Relaxed point defects in Sr12Al14O33 (I-4)

Each is one defect in a periodic cell, named by the atoms that it adds and removes. Nearby atoms may have rearranged, and its site needn't be the most stable one. Unless it was free, the lattice is the bulk crystal's, which may come from another functional.

One interstitial Be atom (Al14BeO33Sr12), loosely relaxed in r2SCAN:
60
Lattice="6.1724 -6.1724 6.1325 6.1724 6.1724 6.1325 -6.1724 -6.1724 6.1325" pbc="T T T"
O 2.56 -0.504 3.319
Sr -0.012 -0.045 3.365
O -0.728 -2.373 3.689
Al 3.076 -1.557 4.642
Sr 2.897 1.693 4.657
Al 0.225 -3.344 4.76
O 1.832 -2.681 5.151
O 3.57 -0.427 5.878
Al 6.158 6.124 6.129
O -0.564 -3.707 6.306
O -2.262 -6.909 6.871
O 2.224 -5.405 6.889
O 4.847 -6.687 7.205
O -4.891 -5.662 7.2
O 2.718 1.899 7.164
Sr 7.471 -3.132 7.493
Al 3.328 0.254 7.503
Sr 4.897 3.154 7.49
Al -1.532 -3.1 7.643
Sr 2.02 -3.053 7.703
Al 3.259 -6.344 7.899
Al -3.275 -5.946 7.868
O 4.972 0.7 8.007
O 7.415 -0.621 8.082
O 2.599 -7.957 8.254
O -2.67 -4.316 8.256
O 2.275 -0.66 8.517
O -0.384 -2.488 8.825
Al 6.156 0.04 9.108
Be 5.441 -2.537 9.387
O 3.624 -5.758 9.529
O 6.573 -3.554 9.81
O 5.43 -1.182 10.133
O 1.757 -3.6 10.16
O 6.808 1.23 10.228
O -1.769 -8.779 10.263
Al -0.164 -9.543 10.515
Al 0.137 -2.933 10.462
Sr 3.21 -7.941 10.744
Sr 2.987 -1.346 10.75
Al 3.022 -4.654 10.754
Sr 9.333 1.282 10.785
O -0.512 -11.136 11.165
O -0.937 -3.995 11.32
O 0.923 -8.52 11.382
O 4.22 -3.556 11.446
O 0.498 -1.487 11.411
Al 5.98 -3.81 11.467
O 6.389 -5.435 11.879
Sr -0.075 -6.292 11.97
O 2.416 -5.759 11.975
Sr 6.186 -0.12 12.324
O 6.615 -2.601 12.587
O 3.611 -7.932 13.257
Al 2.83 -6.36 13.585
Al 7.733 -3.087 13.857
Sr 4.321 -2.958 13.925
Sr 6.126 -6.137 14.292
O 3.763 -5.282 14.56
O 6.579 -3.701 15.016

One interstitial Be atom (Al14BeO33Sr12, charge +1, atomic moments summing to 0.3 μB), loosely relaxed in r2SCAN:
60
Lattice="6.1724 -6.1724 6.1325 6.1724 6.1724 6.1325 -6.1724 -6.1724 6.1325" pbc="T T T"
O 2.54 -0.481 3.297
Sr -0.001 -0.094 3.379
O -0.781 -2.386 3.72
Al 3.075 -1.544 4.597
Sr 3.035 1.726 4.572
Al 0.212 -3.352 4.751
O 1.824 -2.669 5.107
O 3.635 -0.419 5.812
O -0.516 -3.716 6.328
O 2.219 -5.441 6.853
O 2.677 1.865 7.105
O 4.856 -6.743 7.195
O -4.914 -5.639 7.192
Al 3.31 0.228 7.429
Al -1.55 -3.099 7.611
Sr 1.869 -3.093 7.643
Sr 7.407 -3.094 7.583
Sr 4.853 3.115 7.559
Al -3.301 -5.948 7.836
Al 3.259 -6.377 7.86
O 7.415 -0.577 8.037
O 4.94 0.653 7.992
O 2.603 -7.985 8.248
O -2.681 -4.32 8.205
O 2.306 -0.748 8.427
O -0.413 -2.525 8.819
Al 6.148 0.027 9.088
O 3.614 -5.74 9.468
Be 5.403 -2.714 9.868
O 6.713 -3.641 9.955
O 5.435 -1.201 10.104
O -1.779 -8.754 10.189
O 1.804 -3.512 10.169
O 6.773 1.22 10.218
Al 0.169 -2.857 10.456
Al -0.185 -9.485 10.554
Al 3.079 -4.599 10.673
Sr 2.97 -1.234 10.699
Sr 3.174 -7.902 10.75
Sr 9.302 1.313 10.757
O 4.415 -3.469 11.095
O 0.496 -1.306 11.224
O -0.6 -11.022 11.28
O 0.871 -8.446 11.448
O -0.861 -3.902 11.377
Al 6.093 -3.997 11.587
Sr -0.008 -6.187 11.959
O 2.525 -5.636 11.974
O 6.216 -5.626 12.024
Sr 6.177 -0.156 12.313
Al 12.302 0 12.256
O 6.559 -2.689 12.665
O 3.879 -0.763 12.979
O 3.569 -7.943 13.249
Al 2.855 -6.339 13.57
Al 7.737 -3.126 13.902
Sr 4.31 -2.99 13.901
Sr 6.129 -6.175 14.48
O 3.78 -5.292 14.581
O 6.638 -3.734 15.108

One interstitial C atom (Al14CO33Sr12, charge +2), loosely relaxed in r2SCAN:
60
Lattice="6.1724 -6.1724 6.1325 6.1724 6.1724 6.1325 -6.1724 -6.1724 6.1325" pbc="T T T"
Sr 0.005 -0.032 3.207
O 2.558 -0.488 3.317
O -0.768 -2.306 3.766
Al 3.106 -1.558 4.595
Sr 3.074 1.721 4.575
Al 0.222 -3.297 4.773
O 1.827 -2.629 5.15
O 5.366 2.252 5.377
C 0.846 0.349 5.842
O 3.688 -0.497 5.873
Sr 0.009 -6.188 6.338
O -0.465 -3.648 6.372
O 2.277 -5.377 6.891
O 2.641 1.797 7.118
O 4.886 -6.726 7.175
O -4.87 -5.665 7.177
Al 3.319 0.183 7.476
Sr 7.529 -3.104 7.633
Sr 4.837 3.072 7.643
Al -1.539 -3.103 7.651
Sr 1.75 -3.089 7.663
Al -3.254 -6.006 7.846
Al 3.28 -6.383 7.863
O 7.437 -0.59 8.106
O 4.922 0.566 8.12
O 2.626 -7.998 8.204
O -2.611 -4.388 8.189
O 2.296 -0.8 8.457
O -0.451 -2.561 8.916
Sr -0.021 -0.035 9.017
Al 6.189 -0.007 9.191
O 3.661 -5.732 9.467
O 6.946 -3.892 9.889
O -1.796 -8.816 10.181
O 1.813 -3.583 10.181
O 5.614 -1.27 10.266
O 6.761 1.259 10.265
Al -0.179 -9.466 10.516
Al 0.199 -2.928 10.524
Sr 3.135 -7.933 10.734
Al 3.102 -4.645 10.728
Sr 3.088 -1.356 10.724
Sr 9.27 1.339 10.758
Al 5.966 -2.888 10.896
O -0.523 -11.076 11.193
O 0.544 -1.316 11.193
O 4.355 -3.537 11.263
O 0.834 -8.471 11.493
Sr 0.026 -6.19 12.035
O 2.559 -5.718 12.008
Al 0.009 -0.023 12.249
O 6.026 -6.005 12.53
O 6.657 -2.566 12.502
O 3.913 -0.838 12.995
O 3.539 -8.011 13.253
Al 2.889 -6.397 13.618
Sr 4.423 -3.142 13.79
Al 7.723 -3.1 13.791
O 3.853 -5.406 14.648
O 6.629 -3.669 15.037

One interstitial C atom (Al14CO33Sr12, charge +4), loosely relaxed in r2SCAN:
60
Lattice="6.1724 -6.1724 6.1325 6.1724 6.1724 6.1325 -6.1724 -6.1724 6.1325" pbc="T T T"
O 2.453 -0.465 3.392
O -0.596 -2.054 4.266
Al 3.165 -1.548 4.587
Sr 3.041 1.732 4.598
Al 0.535 -3.43 4.724
O 2.002 -2.744 5.19
O 5.298 2.324 5.345
C -0.545 -1.76 5.595
O 3.668 -0.491 5.893
O -0.455 -0.641 6.057
O -0.487 -2.949 6.258
Sr -0.039 -6.337 6.448
O 2.171 -5.349 6.908
O 2.642 1.824 7.079
O 4.854 -6.641 7.193
O -4.882 -5.633 7.222
Al 3.311 0.228 7.484
Sr 4.788 3.14 7.491
Sr 7.411 -3.1 7.562
Al -1.651 -2.999 7.814
Sr 1.95 -3.042 7.782
Al 3.228 -6.343 7.854
Al -3.291 -6.045 7.897
O -2.477 -4.469 8.14
O 7.363 -0.585 8.111
O 4.904 0.685 8.142
O 2.634 -7.989 8.181
O 2.361 -0.774 8.512
O -0.399 -2.537 8.891
Sr 0.054 0.013 8.896
Al 6.104 -0.05 9.186
Sr 6.112 -5.9 9.416
O 3.567 -5.725 9.475
O 7.001 -3.761 9.87
O -1.809 -8.816 10.088
O 1.793 -3.548 10.235
O 5.522 -1.247 10.307
O 6.703 1.177 10.317
Al -0.21 -9.433 10.483
Al 0.185 -2.873 10.534
Sr 2.832 -7.85 10.683
Al 3.065 -4.635 10.764
Sr 3.037 -1.333 10.819
Sr 9.424 1.187 10.815
Al 5.955 -2.857 10.898
O -0.489 -11.023 11.21
O 4.381 -3.59 11.231
O 0.504 -1.275 11.206
O 0.71 -8.367 11.474
O 2.51 -5.714 12.031
Sr -0.03 -6.095 12.053
Al 0.014 -12.324 12.266
O 6.638 -2.542 12.504
O 3.869 -0.913 13.081
O 3.386 -8.058 13.269
Al 2.816 -6.404 13.638
Sr 4.395 -3.218 13.762
Al 7.719 -3.1 13.764
O 3.852 -5.48 14.655
O 6.662 -3.645 15.039

One interstitial C atom (Al14CO33Sr12), loosely relaxed in r2SCAN:
60
Lattice="6.1724 -6.1724 6.1325 6.1724 6.1724 6.1325 -6.1724 -6.1724 6.1325" pbc="T T T"
O 2.578 -0.509 3.319
Sr 0.045 -0.008 3.434
O -0.767 -2.368 3.733
Al 3.096 -1.562 4.618
Sr 2.93 1.672 4.653
Al 0.228 -3.328 4.76
O 1.845 -2.686 5.129
O 5.32 2.246 5.305
O 3.701 -0.527 5.904
C 0.748 0.073 6.057
Sr 0.06 -6.193 6.347
O -0.483 -3.672 6.354
O 2.306 -5.313 6.914
O 4.893 -6.694 7.183
O -4.826 -5.689 7.15
O 2.755 1.885 7.176
Al 3.279 0.202 7.484
Al -1.542 -3.109 7.643
Sr 7.521 -3.135 7.588
Sr 4.883 3.099 7.59
Sr 1.79 -2.991 7.651
Al 3.303 -6.338 7.879
Al -3.232 -6.004 7.869
O 7.423 -0.613 8.102
O 4.945 0.582 8.082
O 2.603 -7.932 8.217
O -2.612 -4.378 8.227
O 2.44 -0.805 8.608
Sr 0.021 -0.025 8.772
O -0.413 -2.544 8.859
Al 6.17 -0.011 9.181
O 3.662 -5.706 9.489
O 6.918 -3.81 9.819
O -1.785 -8.812 10.192
O 1.797 -3.58 10.182
O 5.583 -1.236 10.295
O 6.787 1.229 10.268
Al -0.158 -9.459 10.501
Al 0.174 -2.918 10.488
Al 3.093 -4.627 10.746
Sr 3.186 -7.901 10.75
Sr 3.047 -1.342 10.828
Sr 9.316 1.311 10.762
Al 5.952 -2.866 10.883
O -0.484 -11.063 11.177
O 0.509 -1.323 11.183
O 4.336 -3.5 11.274
O 0.857 -8.444 11.455
Sr -0.003 -6.175 12.024
O 2.529 -5.702 12.017
O 5.68 -6.219 12.239
Al 0.017 -0.018 12.245
O 6.697 -2.565 12.472
O 3.986 -0.823 13.057
O 3.508 -8.028 13.269
Al 2.875 -6.399 13.618
Sr 4.452 -3.154 13.786
Al 7.756 -3.077 13.784
O 3.82 -5.389 14.647
O 6.633 -3.641 15.01

One interstitial C atom (Al14CO33Sr12, charge -2), loosely relaxed in r2SCAN:
60
Lattice="6.1724 -6.1724 6.1325 6.1724 6.1724 6.1325 -6.1724 -6.1724 6.1325" pbc="T T T"
O 2.582 -0.514 3.279
Sr 0.059 -0.024 3.649
O -0.824 -2.357 3.789
Al 3.081 -1.562 4.587
Sr 2.964 1.697 4.621
Al 0.198 -3.331 4.769
O 1.818 -2.677 5.119
O 5.318 2.269 5.311
O 3.752 -0.555 5.854
C 1.09 0.082 6.129
Sr 0.073 -6.192 6.347
O -0.462 -3.674 6.384
O 2.341 -5.315 6.898
O -4.805 -5.653 7.098
O 2.753 1.938 7.146
O 4.928 -6.709 7.209
Al 3.083 0.16 7.381
Al -1.549 -3.103 7.645
Sr 7.488 -3.139 7.595
Sr 4.903 3.074 7.626
Sr 1.8 -3.031 7.652
Al -3.237 -5.995 7.844
Al 3.338 -6.331 7.878
O 7.396 -0.591 8.101
O 4.846 0.55 8.058
O 2.598 -7.91 8.222
O -2.621 -4.369 8.222
O 2.489 -0.908 8.633
Sr 0.073 -0.014 8.718
O -0.418 -2.538 8.859
Al 6.096 -0.001 9.152
O 3.677 -5.701 9.496
O 6.916 -3.796 9.826
O -1.821 -8.846 10.159
O 1.788 -3.587 10.18
O 5.567 -1.234 10.293
O 6.729 1.23 10.258
Al -0.189 -9.469 10.498
Al 0.171 -2.903 10.492
Sr 3.114 -7.915 10.732
Al 3.082 -4.629 10.748
Sr 9.287 1.293 10.719
Al 5.946 -2.855 10.886
Sr 3.04 -1.314 10.852
O 0.504 -1.294 11.145
O -0.527 -11.068 11.179
O 4.338 -3.515 11.276
O 0.804 -8.448 11.469
Sr -0.028 -6.152 12.049
O 2.537 -5.731 12.004
Al 0.018 -0.016 12.243
O 5.976 -6.232 12.352
O 6.661 -2.544 12.485
O 4.011 -0.803 13.057
O 3.492 -8.032 13.253
Al 2.859 -6.402 13.618
Sr 4.408 -3.139 13.789
Al 7.748 -3.045 13.776
O 3.847 -5.414 14.625
O 6.635 -3.628 15.011

One interstitial C atom (Al14CO33Sr12, charge -1, atomic moments summing to 0.2 μB), loosely relaxed in r2SCAN:
60
Lattice="6.1724 -6.1724 6.1325 6.1724 6.1724 6.1325 -6.1724 -6.1724 6.1325" pbc="T T T"
O 2.589 -0.469 3.321
Sr 0.051 -0.061 3.62
O -0.84 -2.408 3.776
Al 3.068 -1.548 4.612
Sr 2.892 1.682 4.664
Al 0.2 -3.358 4.766
O 1.816 -2.694 5.095
O 5.272 2.262 5.251
O 3.74 -0.571 5.912
C 1.01 0.066 6.12
Sr 0.118 -6.217 6.355
O -0.473 -3.71 6.373
O 2.362 -5.264 6.904
O -2.107 -6.961 6.967
O -4.76 -5.679 7.049
O 4.916 -6.705 7.192
O 2.802 1.938 7.216
Al 3.189 0.19 7.454
Sr 7.496 -3.156 7.56
Al -1.551 -3.11 7.629
Sr 1.788 -2.95 7.623
Sr 4.973 3.088 7.589
Al 3.336 -6.311 7.878
Al -3.219 -5.994 7.867
O 7.422 -0.627 8.117
O 4.913 0.561 8.071
O 2.536 -7.86 8.209
O -2.627 -4.358 8.236
O 2.501 -0.831 8.686
Sr 0.067 -0.013 8.705
O -0.418 -2.527 8.83
Al 6.138 -0.022 9.17
O 3.691 -5.686 9.492
O 6.876 -3.815 9.787
O -1.823 -8.811 10.159
O 1.768 -3.603 10.158
O 5.562 -1.245 10.296
O 6.753 1.193 10.291
Al -0.197 -9.447 10.497
Al 0.155 -2.904 10.466
Sr 3.132 -7.891 10.724
Al 3.074 -4.626 10.747
Sr 9.29 1.341 10.716
Al 5.93 -2.874 10.875
Sr 3.012 -1.341 10.924
O 0.461 -1.29 11.121
O -0.524 -11.026 11.222
O 4.318 -3.506 11.279
O 0.808 -8.416 11.446
O 2.538 -5.743 11.993
Sr -0.014 -6.128 12.056
Al 0.018 -0.013 12.237
O 5.887 -6.282 12.307
O 6.707 -2.583 12.448
O 3.481 -8.055 13.233
Al 2.87 -6.42 13.604
Sr 4.369 -3.167 13.781
Al 7.755 -3.059 13.783
O 3.85 -5.448 14.636
O 6.63 -3.623 15.017

One interstitial C atom (Al14CO33Sr12, charge +1, atomic moments summing to 0.6 μB), loosely relaxed in r2SCAN:
60
Lattice="6.1724 -6.1724 6.1325 6.1724 6.1724 6.1325 -6.1724 -6.1724 6.1325" pbc="T T T"
O 2.57 -0.5 3.332
Sr 0.024 -0.022 3.357
O -0.749 -2.37 3.719
Al 3.104 -1.562 4.618
Sr 2.941 1.68 4.655
Al 0.234 -3.323 4.763
O 1.847 -2.673 5.139
O 5.325 2.251 5.312
O 3.688 -0.514 5.904
C 0.638 0.115 6.042
Sr 0.043 -6.187 6.351
O -0.485 -3.662 6.355
O 2.297 -5.329 6.906
O 4.892 -6.684 7.178
O -4.836 -5.681 7.167
O 2.745 1.866 7.181
Al 3.316 0.206 7.494
Sr 7.529 -3.122 7.6
Sr 4.866 3.105 7.599
Al -1.542 -3.107 7.65
Sr 1.771 -3.023 7.651
Al 3.296 -6.344 7.878
Al -3.237 -6.003 7.876
O 7.439 -0.604 8.11
O 4.956 0.583 8.099
O 2.616 -7.944 8.216
O -2.599 -4.387 8.231
O 2.398 -0.798 8.556
Sr 0.022 -0.013 8.843
O -0.42 -2.536 8.872
Al 6.19 -0.01 9.189
O 3.666 -5.697 9.48
O 6.923 -3.827 9.826
O -1.778 -8.804 10.193
O 1.802 -3.576 10.183
O 5.594 -1.243 10.289
O 6.795 1.23 10.28
Al -0.152 -9.453 10.502
Al 0.181 -2.916 10.494
Al 3.099 -4.625 10.746
Sr 3.217 -7.886 10.757
Sr 3.066 -1.342 10.796
Sr 9.312 1.334 10.764
Al 5.961 -2.873 10.886
O -0.482 -11.06 11.179
O 0.519 -1.315 11.183
O 4.342 -3.501 11.272
O 0.87 -8.446 11.458
Sr 0.016 -6.178 12.031
O 2.537 -5.695 12.023
O 5.614 -6.322 12.149
Al 0.023 -0.012 12.246
O 6.7 -2.563 12.477
O 3.961 -0.832 13.049
O 3.501 -8.035 13.279
Al 2.889 -6.399 13.62
Sr 4.45 -3.157 13.785
Al 7.757 -3.082 13.787
O 3.846 -5.4 14.652
O 6.636 -3.642 15.014

One interstitial C atom (Al14CO33Sr12, charge +3, atomic moments summing to 0.3 μB), loosely relaxed in r2SCAN:
60
Lattice="6.1724 -6.1724 6.1325 6.1724 6.1724 6.1325 -6.1724 -6.1724 6.1325" pbc="T T T"
Al 0.015 0.006 0.023
O 2.517 -0.443 3.382
Al 0.772 -3.311 3.859
O -0.663 -2.242 4.364
Al 3.16 -1.541 4.596
Sr 3.004 1.729 4.617
O 1.953 -2.762 5.011
O 5.313 2.261 5.314
C -0.45 -2.125 5.693
O 3.607 -0.503 5.933
O -0.117 -1.041 6.194
Sr -0.034 -6.116 6.323
O -0.614 -3.247 6.354
O 2.208 -5.306 6.981
O 2.615 1.86 7.076
O 4.846 -6.625 7.212
O -4.91 -5.621 7.261
Al 3.267 0.259 7.508
Sr 4.802 3.161 7.455
Sr 7.419 -3.078 7.64
Sr 1.781 -2.938 7.627
Al -1.688 -2.973 7.838
Al 3.238 -6.323 7.92
Al -3.294 -5.987 7.893
O 7.327 -0.592 8.066
O 4.875 0.689 8.134
O 2.645 -7.974 8.23
O -2.609 -4.376 8.224
O 2.312 -0.732 8.542
O -0.465 -2.494 8.947
Al 6.105 -0.024 9.164
Sr 6.147 -6.03 9.504
O 3.641 -5.736 9.538
O 6.938 -3.812 9.931
O 1.807 -3.541 10.15
O -1.743 -8.764 10.17
O 5.519 -1.241 10.271
O 6.806 1.17 10.256
Al -0.164 -9.459 10.499
Al 0.199 -2.902 10.53
Sr 2.928 -7.857 10.744
Al 3.066 -4.606 10.762
Sr 3.034 -1.329 10.786
Al 5.933 -2.831 10.939
Sr 9.405 1.204 10.881
O -0.472 -11.069 11.179
O 4.344 -3.536 11.308
O 0.505 -1.327 11.271
O 0.783 -8.439 11.51
Sr -0.054 -6.168 12.035
O 2.471 -5.679 12.023
O 6.636 -2.431 12.521
O 3.895 -0.784 13.037
O 3.391 -7.98 13.312
Al 2.783 -6.338 13.644
Sr 4.373 -3.1 13.82
Al 7.705 -3.045 13.773
O 3.79 -5.386 14.672
Sr 6.162 -6.152 14.982
O 6.638 -3.639 15.022

One interstitial S atom (Al14O33SSr12, charge -2), loosely relaxed in r2SCAN:
60
Lattice="6.1724 -6.1724 6.1325 6.1724 6.1724 6.1325 -6.1724 -6.1724 6.1325" pbc="T T T"
O 1.145 0.339 1.287
O 2.495 -0.426 3.491
O -0.625 -2.206 3.804
Al 3.155 -1.574 4.623
Sr 3.025 1.772 4.608
Al 0.292 -3.271 4.804
S -2.996 -4.604 4.946
O 1.928 -2.677 5.238
O 5.282 2.396 5.431
O 3.791 -0.471 5.849
Al 6.135 -6.158 6.167
Sr -0.317 -6.104 6.315
O -0.324 -3.567 6.444
O 2.076 -5.456 6.942
O 4.662 -6.738 6.954
O 2.684 1.801 7.13
Al 3.378 0.189 7.453
Al -1.567 -3.184 7.624
Sr 1.739 -3.177 7.729
Sr 4.803 3.122 7.772
Al 3.182 -6.42 7.852
Al -3.354 -6.137 7.932
O 4.997 0.609 8.047
O 7.406 -0.618 8.065
O -2.514 -4.552 8.235
O 2.596 -8.04 8.256
O 2.438 -0.94 8.358
Sr 0.093 -0.021 8.426
O -0.502 -2.573 8.912
Al 6.21 0.038 9.18
O 3.57 -5.713 9.442
O 7.053 -3.656 9.756
Sr 6.162 -6.007 10.047
O -1.825 -8.856 10.106
O 6.84 1.317 10.218
O 1.686 -3.635 10.262
O 5.609 -1.165 10.289
Al -0.17 -9.401 10.471
Al 0.119 -2.819 10.542
Al 3.088 -4.606 10.723
Sr 3.02 -1.214 10.749
Sr 3.173 -7.997 10.753
Al 6.011 -2.807 10.844
Sr 9.363 1.279 10.887
O 4.337 -3.418 11.014
O 0.499 -1.217 11.161
O 0.754 -8.211 11.332
O -0.478 -10.819 11.499
Sr 0.089 -6.018 12.029
O 2.641 -5.582 12.127
O 5.962 -5.496 12.356
O 6.702 -2.459 12.456
O 3.774 -1.129 13.201
O 3.499 -8.073 13.289
Sr 1.346 -9.484 13.444
Sr 4.507 -3.503 13.564
Al 2.888 -6.459 13.674
Al 7.698 -3.134 13.758
O 3.815 -5.559 14.812
O 6.574 -3.681 14.992

One interstitial S atom (Al14O33SSr12), loosely relaxed in r2SCAN:
60
Lattice="6.1724 -6.1724 6.1325 6.1724 6.1724 6.1325 -6.1724 -6.1724 6.1325" pbc="T T T"
O 2.607 -0.543 3.273
Sr 0.02 -0.056 3.373
O -0.787 -2.465 3.636
Sr 2.862 1.646 4.648
Al 2.946 -1.521 4.696
Al 0.159 -3.361 4.767
O 1.801 -2.796 5.123
O 5.271 2.214 5.326
O 1.284 -0.125 5.47
O 3.761 -0.584 5.964
S -0.206 -0.442 6.181
Sr -0.002 -6.208 6.35
O -0.619 -3.753 6.331
O 2.211 -5.304 6.977
O 4.801 -6.68 7.169
O -4.883 -5.704 7.166
O 2.65 1.843 7.183
Al 3.267 0.196 7.486
Al -1.601 -3.106 7.644
Sr 7.47 -3.135 7.589
Sr 1.623 -2.927 7.605
Sr 4.768 3.098 7.563
Al -3.266 -6.01 7.846
Al 3.223 -6.338 7.912
O 7.36 -0.622 8.107
O 4.89 0.603 8.129
O 2.548 -7.953 8.221
O -2.687 -4.375 8.209
O 2.313 -0.759 8.566
O -0.512 -2.577 8.91
Al 6.122 -0.024 9.199
O 3.621 -5.725 9.517
O 6.856 -3.821 9.81
O 1.748 -3.582 10.189
O -1.868 -8.793 10.253
O 5.52 -1.272 10.277
O 6.744 1.172 10.314
Al -0.236 -9.421 10.526
Al 0.12 -2.948 10.51
Sr 3.241 -7.897 10.792
Al 3.05 -4.632 10.761
Sr 3.016 -1.354 10.775
Sr 9.26 1.342 10.837
Al 5.894 -2.895 10.894
O -0.519 -11.039 11.226
O 0.44 -1.344 11.22
O 4.268 -3.488 11.288
O 0.852 -8.447 11.449
Sr -0.025 -6.199 12.03
O 2.484 -5.67 12.061
Al 12.304 -0.019 12.272
O 6.644 -2.567 12.476
O 3.914 -0.828 12.992
O 3.448 -8.013 13.304
Al 2.817 -6.389 13.653
Sr 4.367 -3.16 13.823
Al 7.679 -3.093 13.8
O 3.748 -5.404 14.718
O 6.544 -3.622 15.03
Sr 6.131 -6.167 15.094

One interstitial S atom (Al14O33SSr12, charge +2), loosely relaxed in r2SCAN:
60
Lattice="6.1724 -6.1724 6.1325 6.1724 6.1724 6.1325 -6.1724 -6.1724 6.1325" pbc="T T T"
O 2.421 -0.546 3.329
O -0.654 -1.923 4.436
Al 3.048 -1.585 4.608
Sr 2.893 1.675 4.659
Al 0.29 -3.327 5.011
O 1.917 -2.763 5.274
O 5.258 2.314 5.425
O 0.731 0.122 5.608
S -0.499 -0.781 5.842
O 3.68 -0.506 5.841
Sr -0.047 -6.257 6.416
O -0.471 -3.829 6.504
O 2.247 -5.463 6.803
O -4.895 -5.635 7.148
O 4.889 -6.768 7.213
O 2.67 1.785 7.19
Al 3.28 0.133 7.448
Sr 7.493 -3.105 7.554
Al -1.584 -3.162 7.707
Sr 4.829 3.022 7.652
Al 3.254 -6.417 7.815
Sr 1.765 -3.174 7.761
Al -3.319 -6.038 7.888
O 4.895 0.535 8.085
O 2.64 -8.038 8.22
O 7.436 -0.565 8.158
O -2.658 -4.434 8.271
O 2.343 -0.879 8.483
O -0.501 -2.562 8.944
Sr 0.047 -0.047 8.917
Al 6.143 0.022 9.193
Sr 6.112 -5.898 9.333
O 3.525 -5.687 9.407
O 6.934 -3.694 9.787
O -1.872 -8.836 10.102
O 6.619 1.438 10.133
O 1.728 -3.587 10.266
O 5.58 -1.172 10.351
Al -0.266 -9.465 10.498
Al 0.117 -2.896 10.561
Sr 2.938 -7.85 10.715
Al 3.049 -4.642 10.744
Sr 9.25 1.267 10.686
Sr 3.032 -1.346 10.784
Al 5.946 -2.829 10.89
O -0.592 -11.065 11.2
O 4.339 -3.536 11.2
O 0.511 -1.283 11.176
O 0.714 -8.415 11.456
Sr -0.045 -6.137 12.041
O 2.481 -5.727 12.008
Al 12.315 -0.014 12.244
O 6.657 -2.589 12.5
O 3.863 -0.88 13.055
O 3.458 -8.102 13.224
Al 2.87 -6.443 13.595
Sr 4.412 -3.184 13.752
Al 7.714 -3.137 13.791
O 3.911 -5.472 14.564
O 6.612 -3.665 15.045

One interstitial S atom (Al14O33SSr12, charge +1, atomic moments summing to 0.7 μB), loosely relaxed in r2SCAN:
60
Lattice="6.1724 -6.1724 6.1325 6.1724 6.1724 6.1325 -6.1724 -6.1724 6.1325" pbc="T T T"
O 2.539 -0.509 3.34
Sr -0.018 -0.019 3.303
O -0.779 -2.419 3.673
Al 3.059 -1.578 4.624
Al 0.19 -3.352 4.748
Sr 2.889 1.67 4.652
O 1.806 -2.707 5.123
O 5.277 2.203 5.32
O 0.895 0.254 5.641
O 3.642 -0.552 5.928
O -0.545 -3.675 6.344
Sr -0.017 -6.207 6.358
O 2.218 -5.33 6.937
O 4.812 -6.693 7.173
O -4.879 -5.708 7.175
O 2.685 1.844 7.187
Al 3.272 0.196 7.502
Sr 7.49 -3.151 7.572
Sr 1.689 -3.011 7.643
Sr 4.807 3.095 7.574
Al -1.582 -3.122 7.659
Al 3.224 -6.355 7.888
Al -3.278 -6.027 7.879
O 7.374 -0.643 8.118
O 4.903 0.565 8.117
O 2.551 -7.961 8.218
O -2.652 -4.402 8.212
O 2.301 -0.779 8.548
O -0.482 -2.573 8.907
Sr -0.017 -0.021 9.049
Al 6.136 -0.037 9.203
O 3.602 -5.728 9.494
O 6.878 -3.804 9.79
O -1.821 -8.817 10.195
O 1.762 -3.581 10.194
O 5.52 -1.26 10.302
O 6.758 1.191 10.293
Al -0.199 -9.456 10.512
Al 0.132 -2.953 10.518
Sr 3.177 -7.915 10.745
Al 3.046 -4.649 10.756
Sr 3.018 -1.366 10.799
Sr 9.267 1.317 10.809
Al 5.915 -2.89 10.884
O -0.52 -11.047 11.237
O 0.457 -1.357 11.24
O 4.303 -3.537 11.275
O 0.839 -8.447 11.443
Sr -0.041 -6.208 12.041
O 2.478 -5.691 12.054
S 5.741 -6.544 12.304
Al 12.312 -0.029 12.278
O 6.654 -2.583 12.474
O 3.906 -0.865 13.049
O 3.48 -8.026 13.28
Al 2.817 -6.41 13.647
Sr 4.401 -3.182 13.79
Al 7.699 -3.104 13.791
O 3.785 -5.428 14.687
O 6.581 -3.667 15.024

One interstitial Ni atom (Al14NiO33Sr12, charge +2, atomic moments summing to 1.9 μB), loosely relaxed in r2SCAN:
60
Lattice="6.1724 -6.1724 6.1325 6.1724 6.1724 6.1325 -6.1724 -6.1724 6.1325" pbc="T T T"
O 2.475 -0.461 3.355
O -0.884 -2.26 4.05
Al 3.075 -1.566 4.577
Sr 2.967 1.727 4.661
Al 0.259 -3.372 4.775
O 1.853 -2.716 5.102
O 5.3 2.327 5.39
O 3.642 -0.505 5.86
Ni -0.732 -1.355 5.963
Sr 0.019 -6.227 6.338
O -0.444 -3.582 6.407
O 2.275 -5.353 6.835
O 4.911 -6.715 7.201
O -4.871 -5.636 7.166
O 2.697 1.819 7.176
Al 3.324 0.181 7.469
Sr 7.481 -3.139 7.573
Al -1.557 -3.148 7.715
Sr 1.796 -3.058 7.67
Sr 4.845 3.107 7.665
Al 3.292 -6.347 7.805
Al -3.297 -6.009 7.883
O 2.616 -7.961 8.117
O 7.477 -0.641 8.097
O 4.962 0.563 8.066
O -2.654 -4.378 8.234
O 2.399 -0.824 8.513
Sr 0.081 0.039 8.785
O -0.483 -2.519 8.921
Al 6.191 -0.054 9.151
O 3.578 -5.707 9.428
Sr 6.136 -6.074 9.546
O 6.951 -3.798 9.824
O -1.841 -8.809 10.101
O 1.75 -3.573 10.188
O 6.733 1.24 10.212
O 5.587 -1.251 10.272
Al -0.244 -9.449 10.502
Al 0.155 -2.866 10.534
Sr 2.857 -7.902 10.571
Al 3.055 -4.627 10.707
Sr 9.301 1.288 10.702
Sr 3.05 -1.333 10.791
Al 5.944 -2.883 10.875
O -0.55 -11.05 11.184
O 4.318 -3.517 11.207
O 0.547 -1.271 11.177
O 0.707 -8.415 11.502
Sr -0.034 -6.124 12.017
O 2.497 -5.725 11.964
Al 0.004 0.004 12.241
O 6.252 -6.017 12.268
O 6.659 -2.555 12.467
O 3.642 -8.011 13.086
O 3.926 -0.825 13.066
Al 2.894 -6.403 13.549
Sr 4.455 -3.181 13.725
Al 7.727 -3.101 13.744
O 3.865 -5.432 14.578
O 6.666 -3.587 15.052
